Relaxed structures: Pbca HfO2(010) on Fm-3m Cs2ZrCl6(100)

2 cells of HfO2(010) on 1 of Cs2ZrCl6(100), with [101] along [011]; the film is strained by +2.4% and −1.1% in the plane and −0.4% along its normal. The learned potential PET-MAD placed the film on the substrate, for up to three pairs of terminations. DFT then relaxed up to 6 Å on each side of the interface, with the rest of the substrate held and the rest of the film rigid, and the same atoms of each slab alone.

The interface (24 Cl, 8 Cs, 32 Hf, 64 O and 4 Zr atoms), relaxed in r2SCAN+rVV10:
132
Lattice="7.2954 0 0 0 7.2954 0 0 0 56" pbc="T T F"
Cl 3.64 3.64 7.471
Cs 3.635 7.294 7.711
Cl 1.911 1.891 9.995
Cl 5.386 1.891 9.984
Zr 3.651 3.646 9.965
Cl 1.902 5.39 9.989
Cl 5.387 5.397 9.981
Cl 3.653 3.646 12.442
Cs 0.006 3.647 12.569
Cs 3.65 7.293 12.624
Cl 7.293 7.291 12.728
Zr 0 0 15.203
Cl 1.75 1.75 15.203
Cl 5.546 1.75 15.203
Cl 1.75 5.546 15.203
Cl 5.546 5.546 15.203
Cl 0 0 17.677
Cs 3.648 0 17.782
Cs 0 3.648 17.782
Cl 3.648 3.648 17.887
Cl 1.898 1.898 20.361
Cl 5.397 1.898 20.361
Zr 3.648 3.648 20.361
Cl 1.898 5.397 20.361
Cl 5.397 5.397 20.361
Cl 3.644 3.652 22.841
Cs 0.005 3.659 22.965
Cs 3.639 7.293 22.964
Cl 0.011 7.284 23.058
Cl 5.568 1.751 25.42
Zr 7.286 0.012 25.517
Cl 1.731 1.735 25.491
Cl 1.705 5.572 25.528
Cl 5.538 5.593 25.494
Cs 3.711 3.593 27.435
Cl 7.284 0.024 28.143
O 6.139 2.819 29.143
O 4.144 1.215 29.168
O 0.844 4.522 29.337
O 3.065 6.094 29.395
Hf 5.886 1.118 30.079
Hf 2.737 0.495 30.339
Hf 6.485 4.271 30.405
Hf 2.364 4.629 30.537
O 0.755 0.726 31.132
O 6.137 6.287 31.113
O 2.487 2.622 31.183
O 4.433 4.342 31.215
O 4.368 0.731 31.659
O 6.198 2.565 31.675
O 2.49 6.269 31.849
O 0.714 4.408 31.87
Hf 0.846 2.402 32.607
Hf 4.212 2.695 32.596
Hf 4.521 6.082 32.583
Hf 0.515 6.427 32.604
O 2.543 1.672 33.54
O 3.452 4.396 33.539
O 7.1 0.788 33.554
O 6.176 5.36 33.552
O 5.272 2.586 34.33
O 4.356 7.16 34.323
O 0.691 3.459 34.368
O 1.585 6.229 34.365
Hf 2.64 0.61 35.286
Hf 6.027 0.876 35.287
Hf 6.288 4.258 35.286
Hf 2.379 4.524 35.287
O 0.669 0.81 36.196
O 2.579 2.55 36.195
O 4.316 4.458 36.196
O 6.226 6.198 36.195
O 4.307 0.8 36.662
O 6.217 2.542 36.663
O 0.659 4.447 36.662
O 2.569 6.189 36.663
Hf 0.86 2.476 37.571
Hf 4.246 2.738 37.573
Hf 4.507 6.124 37.571
Hf 0.598 6.386 37.573
O 1.619 0.77 38.516
O 2.535 3.502 38.512
O 5.267 4.418 38.516
O 6.183 7.15 38.512
O 4.358 1.675 39.31
O 7.088 2.593 39.307
O 0.71 5.323 39.31
O 3.441 6.241 39.307
Hf 2.685 0.652 40.253
Hf 6.072 0.917 40.25
Hf 6.332 4.3 40.253
Hf 2.424 4.565 40.25
O 0.746 0.715 41.16
O 2.483 2.625 41.161
O 4.394 4.363 41.16
O 6.131 6.273 41.161
O 4.404 0.728 41.628
O 6.142 2.635 41.628
O 0.756 4.375 41.628
O 2.495 6.283 41.628
Hf 0.817 2.436 42.537
Hf 4.203 2.698 42.535
Hf 4.465 6.084 42.537
Hf 0.555 6.346 42.535
O 7.08 0.763 43.478
O 2.53 1.667 43.48
O 3.433 4.411 43.478
O 6.177 5.315 43.48
O 5.29 2.598 44.282
O 0.717 3.523 44.283
O 1.643 6.246 44.282
O 4.365 7.171 44.283
Hf 2.69 0.593 45.23
Hf 6.008 0.923 45.231
Hf 6.338 4.241 45.23
Hf 2.36 4.57 45.231
O 0.673 0.751 46.052
O 2.52 2.554 46.051
O 4.321 4.399 46.052
O 6.167 6.202 46.051
O 4.313 0.856 46.684
O 6.271 2.547 46.685
O 0.665 4.504 46.684
O 2.623 6.194 46.685
Hf 1.012 2.409 47.472
Hf 4.176 2.893 47.473
Hf 4.66 6.057 47.472
Hf 0.529 6.541 47.473
O 1.274 0.752 48.51
O 2.517 3.159 48.506
O 4.921 4.4 48.51
O 6.164 6.807 48.506

The strained slab of Pbca HfO2(010) alone (32 Hf and 64 O atoms), relaxed in r2SCAN+rVV10:
96
Lattice="7.2954 0 0 0 7.2954 0 0 0 33.6" pbc="T T F"
O 4.335 1.383 7.24
O 6.796 2.57 7.24
O 0.688 5.031 7.24
O 3.149 6.217 7.24
Hf 2.831 0.581 8.243
Hf 5.994 1.066 8.243
Hf 6.479 4.229 8.243
Hf 2.347 4.713 8.243
O 0.801 0.718 9.046
O 2.484 2.683 9.047
O 4.449 4.365 9.046
O 6.131 6.331 9.047
O 4.341 0.726 9.669
O 6.14 2.575 9.67
O 0.693 4.374 9.669
O 2.492 6.223 9.67
Hf 0.86 2.418 10.487
Hf 4.183 2.742 10.486
Hf 4.508 6.066 10.487
Hf 0.536 6.39 10.486
O 7.108 0.769 11.435
O 2.535 1.693 11.434
O 3.46 4.417 11.435
O 6.183 5.341 11.434
O 5.25 2.581 12.239
O 0.699 3.484 12.239
O 1.602 6.229 12.239
O 4.347 7.131 12.239
Hf 2.64 0.611 13.175
Hf 6.027 0.877 13.176
Hf 6.288 4.259 13.175
Hf 2.379 4.525 13.176
O 0.669 0.811 14.084
O 2.579 2.551 14.084
O 4.317 4.458 14.084
O 6.226 6.199 14.084
O 4.307 0.8 14.551
O 6.217 2.542 14.552
O 0.659 4.448 14.551
O 2.569 6.19 14.552
Hf 0.86 2.477 15.46
Hf 4.246 2.739 15.461
Hf 4.508 6.125 15.46
Hf 0.599 6.386 15.461
O 1.62 0.771 16.405
O 2.535 3.503 16.401
O 5.267 4.418 16.405
O 6.183 7.15 16.401
O 4.358 1.676 17.198
O 7.089 2.594 17.195
O 0.71 5.324 17.198
O 3.441 6.241 17.195
Hf 2.685 0.653 18.141
Hf 6.072 0.918 18.139
Hf 6.333 4.301 18.141
Hf 2.424 4.566 18.139
O 0.746 0.716 19.049
O 2.483 2.626 19.049
O 4.394 4.364 19.049
O 6.131 6.273 19.049
O 4.404 0.728 19.517
O 6.143 2.636 19.517
O 0.756 4.376 19.517
O 2.495 6.284 19.517
Hf 0.817 2.437 20.426
Hf 4.203 2.699 20.424
Hf 4.465 6.084 20.426
Hf 0.555 6.346 20.424
O 7.081 0.764 21.367
O 2.53 1.668 21.368
O 3.433 4.412 21.367
O 6.177 5.315 21.368
O 5.291 2.599 22.171
O 0.718 3.524 22.171
O 1.643 6.247 22.171
O 4.365 7.172 22.171
Hf 2.69 0.594 23.118
Hf 6.008 0.923 23.119
Hf 6.338 4.242 23.118
Hf 2.36 4.571 23.119
O 0.673 0.751 23.941
O 2.52 2.555 23.94
O 4.321 4.399 23.941
O 6.167 6.203 23.94
O 4.313 0.857 24.573
O 6.271 2.547 24.574
O 0.665 4.505 24.573
O 2.624 6.195 24.574
Hf 1.012 2.41 25.36
Hf 4.177 2.894 25.362
Hf 4.66 6.058 25.36
Hf 0.529 6.542 25.362
O 1.274 0.753 26.398
O 2.517 3.16 26.394
O 4.921 4.401 26.398
O 6.165 6.808 26.394
